Relaxed structures from a DFT study of SiH2SiH2 adsorbed on Co/Si-terminated CoSi(100) precovered with 12.8 Si per nm²

They can include metastable forms and reference structures, such as a clean host or a free molecule. Learned potentials proposed many of the starting structures, and made any amorphous part.

A slab (Co48H4Si65), relaxed in rev-vdW-DF2 with the first 48 atoms held:
117
Lattice="12.4992 0 0 -3.1248 9.3744 0 0 0 25" pbc="T T F"
Co 0 2.219 6
Co 6.25 2.219 6
Co 3.125 5.344 6
Co 9.374 5.344 6
Co 0 8.469 6
Co 6.25 8.469 6
Si 0.983 0 6.055
Si 7.232 0 6.055
Si 4.107 3.125 6.055
Si 10.357 3.125 6.055
Si 0.983 6.25 6.055
Si 7.232 6.25 6.055
Si 4.687 0.58 6.874
Si 10.937 0.58 6.874
Co 2.468 1.562 6.929
Co 8.718 1.562 6.929
Si 1.562 3.704 6.874
Si 7.812 3.704 6.874
Co -0.657 4.687 6.929
Co 5.593 4.687 6.929
Si -1.562 6.829 6.874
Si 4.687 6.829 6.874
Co 2.468 7.812 6.929
Co 8.718 7.812 6.929
Co 4.687 2.468 8.21
Co 10.937 2.468 8.21
Co 1.562 5.593 8.21
Co 7.812 5.593 8.21
Co -1.562 8.718 8.21
Co 4.687 8.718 8.21
Si 0.58 1.562 8.264
Si 6.829 1.562 8.264
Si 3.704 4.687 8.264
Si 9.954 4.687 8.264
Si 0.58 7.812 8.264
Si 6.829 7.812 8.264
Co 5.344 0 9.139
Co 11.594 0 9.139
Si 3.125 0.983 9.084
Si 9.374 0.983 9.084
Co 2.219 3.125 9.139
Co 8.469 3.125 9.139
Si 0 4.107 9.084
Si 6.25 4.107 9.084
Co -0.906 6.25 9.139
Co 5.344 6.25 9.139
Si 3.125 7.232 9.084
Si 9.374 7.232 9.084
Co 0.025 2.216 10.408
Co 6.25 2.224 10.411
Co 3.163 5.352 10.418
Co 9.366 5.357 10.426
Co -0.006 8.479 10.428
Co 6.277 8.459 10.415
Si 7.236 0.001 10.463
Si 4.111 3.133 10.509
Si 10.358 3.132 10.458
Si 7.226 6.238 10.518
Si 0.993 6.263 10.463
Si -2.141 9.371 10.513
Si 4.67 0.576 11.309
Si 10.961 0.569 11.281
Co 8.711 1.553 11.305
Si 1.592 3.701 11.279
Si 7.793 3.672 11.309
Co -0.653 4.694 11.292
Si -1.569 6.818 11.309
Si 4.729 6.805 11.315
Co 2.468 7.828 11.313
Co 2.458 1.556 11.394
Co 5.573 4.678 11.427
Co 8.717 7.804 11.401
Co 10.973 2.468 12.536
Co 1.615 5.596 12.541
Co 4.695 2.426 12.609
Co 7.821 5.481 12.646
Co 4.73 8.707 12.555
Co -1.545 8.644 12.674
Si 0.589 1.558 12.789
Si 6.844 1.563 12.802
Si 9.994 4.661 12.772
Si 0.619 7.801 12.798
Si 6.844 7.803 12.775
Si 3.74 4.676 12.872
Si 9.437 0.918 13.401
Si 0.056 4.05 13.395
Si 3.18 7.204 13.41
Co 8.55 3.027 13.512
Co 2.197 3.106 13.547
Co -0.845 6.16 13.509
Co 2.261 9.329 13.531
Si 9.429 7.15 13.616
Co 8.466 9.373 13.576
Si 3.198 0.957 13.665
Si 6.267 3.943 13.735
Co 5.409 6.252 13.729
Si 7.877 5.889 14.931
Si -1.383 9.02 15.037
Si 6.097 0.914 15.482
Si 8.434 1.724 15.542
Si 3.14 3.888 15.475
Si 9.194 3.976 15.523
Si -0.985 4.879 15.527
Si 3.854 6.223 15.524
Si -0.132 7.087 15.534
Si -0.099 0.933 15.62
Si 0.854 3.159 15.592
Si 2.149 8.031 15.55
Si 7.107 9.371 15.575
Si 5.332 3.11 15.891
Si 6.133 7.161 15.898
Si 5.99 3.938 18.006
Si 6.416 6.268 18.055
H 7.206 3.218 18.505
H 7.832 6.524 18.484
H 4.867 3.655 18.962
H 5.503 6.938 19.036

A slab (Co48H4Si65), relaxed in rev-vdW-DF2 with the first 48 atoms held:
117
Lattice="12.4992 0 0 -3.1248 9.3744 0 0 0 25" pbc="T T F"
Co 0 2.219 6
Co 6.25 2.219 6
Co 3.125 5.344 6
Co 9.374 5.344 6
Co 0 8.469 6
Co 6.25 8.469 6
Si 0.983 0 6.055
Si 7.232 0 6.055
Si 4.107 3.125 6.055
Si 10.357 3.125 6.055
Si 0.983 6.25 6.055
Si 7.232 6.25 6.055
Si 4.687 0.58 6.874
Si 10.937 0.58 6.874
Co 2.468 1.562 6.929
Co 8.718 1.562 6.929
Si 1.562 3.704 6.874
Si 7.812 3.704 6.874
Co -0.657 4.687 6.929
Co 5.593 4.687 6.929
Si -1.562 6.829 6.874
Si 4.687 6.829 6.874
Co 2.468 7.812 6.929
Co 8.718 7.812 6.929
Co 4.687 2.468 8.21
Co 10.937 2.468 8.21
Co 1.562 5.593 8.21
Co 7.812 5.593 8.21
Co -1.562 8.718 8.21
Co 4.687 8.718 8.21
Si 0.58 1.562 8.264
Si 6.829 1.562 8.264
Si 3.704 4.687 8.264
Si 9.954 4.687 8.264
Si 0.58 7.812 8.264
Si 6.829 7.812 8.264
Co 5.344 0 9.139
Co 11.594 0 9.139
Si 3.125 0.983 9.084
Si 9.374 0.983 9.084
Co 2.219 3.125 9.139
Co 8.469 3.125 9.139
Si 0 4.107 9.084
Si 6.25 4.107 9.084
Co -0.906 6.25 9.139
Co 5.344 6.25 9.139
Si 3.125 7.232 9.084
Si 9.374 7.232 9.084
Co 0.024 2.215 10.416
Co 6.238 2.217 10.431
Co 3.155 5.344 10.418
Co 9.376 5.353 10.415
Co -0.002 8.48 10.43
Co 6.282 8.464 10.416
Si 0.986 0.003 10.513
Si 7.24 0.005 10.47
Si 4.1 3.118 10.518
Si 10.362 3.132 10.459
Si 0.993 6.261 10.461
Si 7.233 6.259 10.476
Si 4.677 0.561 11.314
Si 10.963 0.58 11.286
Co 8.707 1.581 11.322
Si 1.584 3.701 11.287
Si 7.784 3.674 11.301
Co -0.648 4.696 11.291
Si -1.569 6.817 11.306
Si 4.733 6.809 11.299
Co 2.483 7.814 11.311
Co 2.452 1.562 11.422
Co 5.562 4.671 11.412
Co 8.72 7.818 11.382
Co 10.949 2.477 12.56
Co 7.831 5.511 12.556
Co 1.607 5.598 12.551
Co 4.74 8.703 12.563
Co 4.682 2.376 12.681
Si 9.986 4.66 12.744
Co -1.541 8.642 12.667
Si 6.868 1.539 12.802
Si 0.576 1.569 12.803
Si 3.715 4.689 12.826
Si 0.621 7.78 12.79
Si 6.853 7.808 12.775
Si 9.435 0.936 13.402
Si 0.034 4.062 13.398
Si 3.204 7.176 13.412
Co -0.864 6.158 13.529
Co 2.279 9.279 13.525
Si 3.166 0.901 13.645
Co 2.178 3.137 13.601
Si 6.248 3.99 13.615
Si 9.43 7.155 13.589
Co 8.479 9.364 13.598
Co 8.465 3.121 13.656
Co 5.422 6.224 13.73
Si 7.886 5.76 14.793
Si -1.413 9.001 15.041
Si 4.822 2.687 15.06
Si 8.44 1.646 15.512
Si -1.024 4.886 15.548
Si 2.119 7.983 15.526
Si 7.107 9.287 15.54
Si 6.133 0.79 15.579
Si 0.786 3.136 15.591
Si 3.899 6.256 15.581
Si -0.163 7.078 15.569
Si -0.12 0.889 15.701
Si 2.99 4.003 15.661
Si 9.185 3.99 15.835
Si 6.178 7.05 15.924
H 6.892 3.223 17.828
Si 8.006 4.232 17.887
Si 6.986 6.354 18.048
H 8.026 7.378 18.399
H 8.848 3.904 19.082
H 5.934 6.374 19.115

A slab (Co48H4Si65), relaxed in rev-vdW-DF2 with the first 48 atoms held:
117
Lattice="12.4992 0 0 -3.1248 9.3744 0 0 0 25" pbc="T T F"
Co 0 2.219 6
Co 6.25 2.219 6
Co 3.125 5.344 6
Co 9.374 5.344 6
Co 0 8.469 6
Co 6.25 8.469 6
Si 0.983 0 6.055
Si 7.232 0 6.055
Si 4.107 3.125 6.055
Si 10.357 3.125 6.055
Si 0.983 6.25 6.055
Si 7.232 6.25 6.055
Si 4.687 0.58 6.874
Si 10.937 0.58 6.874
Co 2.468 1.562 6.929
Co 8.718 1.562 6.929
Si 1.562 3.704 6.874
Si 7.812 3.704 6.874
Co -0.657 4.687 6.929
Co 5.593 4.687 6.929
Si -1.562 6.829 6.874
Si 4.687 6.829 6.874
Co 2.468 7.812 6.929
Co 8.718 7.812 6.929
Co 4.687 2.468 8.21
Co 10.937 2.468 8.21
Co 1.562 5.593 8.21
Co 7.812 5.593 8.21
Co -1.562 8.718 8.21
Co 4.687 8.718 8.21
Si 0.58 1.562 8.264
Si 6.829 1.562 8.264
Si 3.704 4.687 8.264
Si 9.954 4.687 8.264
Si 0.58 7.812 8.264
Si 6.829 7.812 8.264
Co 5.344 0 9.139
Co 11.594 0 9.139
Si 3.125 0.983 9.084
Si 9.374 0.983 9.084
Co 2.219 3.125 9.139
Co 8.469 3.125 9.139
Si 0 4.107 9.084
Si 6.25 4.107 9.084
Co -0.906 6.25 9.139
Co 5.344 6.25 9.139
Si 3.125 7.232 9.084
Si 9.374 7.232 9.084
Si 7.235 0.012 10.443
Co 0.041 2.22 10.421
Co 6.23 2.232 10.426
Co 3.151 5.327 10.414
Co 9.373 5.363 10.438
Co -0.015 8.472 10.432
Co 6.281 8.461 10.407
Si 4.103 3.114 10.522
Si 10.362 3.142 10.454
Si 7.235 6.246 10.515
Si 0.987 6.254 10.459
Si -2.142 9.37 10.531
Si 4.664 0.567 11.31
Si 10.96 0.572 11.268
Co 8.706 1.575 11.277
Si 1.609 3.688 11.294
Si 7.799 3.692 11.306
Co -0.665 4.712 11.308
Si -1.573 6.822 11.339
Si 4.712 6.82 11.267
Co 2.466 7.813 11.282
Co 2.449 1.552 11.45
Co 5.592 4.681 11.4
Co 8.718 7.802 11.421
Co 10.975 2.465 12.519
Co 4.719 8.725 12.515
Co 1.599 5.588 12.551
Co 4.694 2.393 12.689
Co 7.822 5.503 12.681
Co -1.56 8.621 12.725
Si 0.594 1.538 12.841
Si 6.86 1.541 12.767
Si 3.714 4.68 12.782
Si 9.994 4.672 12.799
Si 0.616 7.777 12.766
Si 6.826 7.807 12.786
Si 0.072 4.048 13.345
Si 9.416 0.927 13.357
Si 3.194 7.181 13.367
Co 8.511 3.026 13.519
Co 5.338 6.249 13.546
Co 2.288 9.281 13.485
Co 8.409 9.361 13.548
Si 6.278 4.025 13.63
Si 3.202 0.879 13.679
Co 2.256 3.135 13.74
Co -0.846 6.184 13.689
Si 9.401 7.166 13.675
Si 8.007 5.825 15.048
Si 4.773 2.823 15.066
Si -1.23 8.848 15.106
Si 0.666 2.937 15.43
Si -1.045 4.633 15.4
Si 6.048 0.868 15.506
Si 8.353 1.684 15.5
Si 3.996 6.269 15.518
Si 2.234 8.007 15.498
Si 7.051 9.331 15.54
Si -0.083 0.662 15.619
Si 9.179 3.866 15.607
Si 6.168 7.105 15.623
Si 2.973 4.117 15.824
Si 0.068 6.998 15.774
Si 2.059 4.423 17.99
Si 0.357 6.111 17.956
H -0.902 5.54 18.537
H 1.495 3.164 18.577
H 3.148 4.91 18.905
H 0.823 7.215 18.866
